Relaxed surfaces of ZrGeTe (P4/nmm)

Miller indices refer to the conventional cell with roughly a = 3.9 Å, c = 8.7 Å. A slab's termination, or an adsorbate's site, needn't be the most stable one. Unless it was free, the lattice is the bulk crystal's, which may come from another functional.

A (001) slab (4 Ge, 4 Te and 4 Zr atoms), relaxed in r2SCAN+rVV10:
12
Lattice="3.7633 0 0 0 3.7633 0 0 0 31.5427" pbc="T T F"
Te 2.822 2.822 7.477
Zr 0.941 0.941 8.801
Ge 2.822 0.941 10.953
Ge 0.941 2.822 10.953
Zr 2.822 2.822 13.112
Te 0.941 0.941 14.383
Te 2.822 2.822 17.16
Zr 0.941 0.941 18.431
Ge 2.822 0.941 20.589
Ge 0.941 2.822 20.589
Zr 2.822 2.822 22.741
Te 0.941 0.941 24.066
